Relaxed surfaces of Ti2AlC (P63/mmc)

Miller indices refer to the conventional cell with roughly a = 3.1 Å, c = 13.7 Å. A slab's termination, or an adsorbate's site, needn't be the most stable one. Unless it was free, the lattice is the bulk crystal's, which may come from another functional.

A (10-10) slab (8 Al, 8 C and 16 Ti atoms), relaxed in RPBE:
32
Lattice="3.0861 0 0 0 13.8452 0 0 0 26.2815" pbc="T T F"
Al 1.543 3.461 7.726
Ti 0 1.152 8.38
Ti 0 5.77 8.38
C 1.543 6.989 9.058
C 1.543 13.779 9.058
Ti 0 8.069 10.04
Ti 0 12.699 10.04
Al 0 3.461 10.141
Ti 1.543 1.16 10.903
Ti 1.543 5.762 10.903
Al 1.543 10.384 10.997
C 0 6.925 11.805
C 0 13.842 11.805
Al 1.543 3.461 12.73
Ti 1.543 8.064 12.691
Ti 1.543 12.704 12.691
Ti 0 1.141 13.591
Ti 0 5.782 13.591
Al 0 10.384 13.552
C 1.543 0.003 14.477
C 1.543 6.92 14.477
Al 0 3.461 15.285
Ti 0 8.083 15.379
Ti 0 12.685 15.379
Al 1.543 10.384 16.141
Ti 1.543 1.146 16.242
Ti 1.543 5.776 16.242
C 0 0.067 17.224
C 0 6.856 17.224
Ti 1.543 8.075 17.901
Ti 1.543 12.693 17.901
Al 0 10.384 18.555

A (10-10) slab with H added as an adsorbate (16 Al, 16 C, 1 H and 32 Ti atoms), relaxed in RPBE with the first 32 atoms held:
65
Lattice="6.1722 0 0 0 13.8452 0 0 0 26.2815" pbc="T T F"
Al 1.543 3.461 6.476
Al 4.629 3.461 6.476
Ti 0 1.152 7.13
Ti 3.086 1.152 7.13
Ti 0 5.77 7.13
Ti 3.086 5.77 7.13
C 1.543 6.989 7.808
C 4.629 6.989 7.808
C 1.543 13.779 7.808
C 4.629 13.779 7.808
Ti 0 8.069 8.79
Ti 3.086 8.069 8.79
Ti 0 12.699 8.79
Ti 3.086 12.699 8.79
Al 0 3.461 8.891
Al 3.086 3.461 8.891
Ti 1.543 1.16 9.653
Ti 4.629 1.16 9.653
Ti 1.543 5.762 9.653
Ti 4.629 5.762 9.653
Al 1.543 10.384 9.747
Al 4.629 10.384 9.747
C 0 6.925 10.555
C 3.086 6.925 10.555
C 0 13.842 10.555
C 3.086 13.842 10.555
Ti 1.543 8.064 11.441
Ti 4.629 8.064 11.441
Ti 1.543 12.704 11.441
Ti 4.629 12.704 11.441
Al 1.543 3.461 11.48
Al 4.629 3.461 11.48
Ti 0 1.139 12.342
Ti 3.086 1.137 12.343
Ti 0 5.783 12.342
Ti 3.086 5.785 12.344
Al 0 10.384 12.305
Al 3.086 10.383 12.306
C 1.544 0.004 13.23
C 4.628 0.004 13.23
C 1.544 6.919 13.229
C 4.628 6.919 13.229
Al 0 3.465 14.042
Al 3.086 3.462 14.039
Ti 0 8.083 14.121
Ti 3.086 8.087 14.143
Ti 0 12.689 14.13
Ti 3.086 12.682 14.137
Al 1.524 10.38 14.874
Al 4.648 10.38 14.874
Ti 1.544 1.148 14.996
Ti 4.628 1.148 14.996
Ti 1.551 5.78 15
Ti 4.621 5.78 15
C 0 6.853 15.946
C 0 0.074 15.975
C 3.086 0.083 15.987
C 3.086 6.846 15.987
Ti 1.527 8.082 16.646
Ti 4.645 8.082 16.646
Ti 1.541 12.696 16.648
Ti 4.631 12.696 16.648
Al 3.086 10.394 17.292
Al 0 10.493 17.275
H 0 8.752 17.833

A (10-10) slab with H added as an adsorbate (16 Al, 16 C, 1 H and 32 Ti atoms), relaxed in RPBE with the first 32 atoms held:
65
Lattice="6.1722 0 0 0 13.8452 0 0 0 26.2815" pbc="T T F"
Al 1.543 3.461 6.476
Al 4.629 3.461 6.476
Ti 0 1.152 7.13
Ti 3.086 1.152 7.13
Ti 0 5.77 7.13
Ti 3.086 5.77 7.13
C 1.543 6.989 7.808
C 4.629 6.989 7.808
C 1.543 13.779 7.808
C 4.629 13.779 7.808
Ti 0 8.069 8.79
Ti 3.086 8.069 8.79
Ti 0 12.699 8.79
Ti 3.086 12.699 8.79
Al 0 3.461 8.891
Al 3.086 3.461 8.891
Ti 1.543 1.16 9.653
Ti 4.629 1.16 9.653
Ti 1.543 5.762 9.653
Ti 4.629 5.762 9.653
Al 1.543 10.384 9.747
Al 4.629 10.384 9.747
C 0 6.925 10.555
C 3.086 6.925 10.555
C 0 13.842 10.555
C 3.086 13.842 10.555
Ti 1.543 8.064 11.441
Ti 4.629 8.064 11.441
Ti 1.543 12.704 11.441
Ti 4.629 12.704 11.441
Al 1.543 3.461 11.48
Al 4.629 3.461 11.48
Ti 0 1.141 12.343
Ti 3.086 1.141 12.343
Ti 0.002 5.782 12.341
Ti 3.085 5.782 12.341
Al 3.087 10.384 12.3
Al 6.171 10.384 12.3
C 1.543 0.006 13.228
C 4.629 0.006 13.23
C 1.543 6.92 13.23
C 4.629 6.918 13.227
Al 0.004 3.462 14.049
Al 3.082 3.462 14.049
Ti 3.087 8.086 14.12
Ti 6.171 8.086 14.12
Ti 0 12.687 14.121
Ti 3.086 12.687 14.121
Al 1.543 10.392 14.869
Al 4.629 10.382 14.863
Ti 1.543 1.142 14.995
Ti 4.629 1.135 15.006
Ti 1.543 5.788 15.001
Ti 4.629 5.785 14.999
C 3.094 0.056 15.975
C 6.164 0.056 15.975
C 3.101 6.87 15.98
C 6.158 6.87 15.98
Ti 1.543 8.1 16.627
Ti 4.629 8.095 16.64
Ti 4.629 12.649 16.649
Ti 1.543 12.694 16.64
Al 0.099 10.402 17.31
Al 2.987 10.402 17.31
H 1.543 9.267 18.13
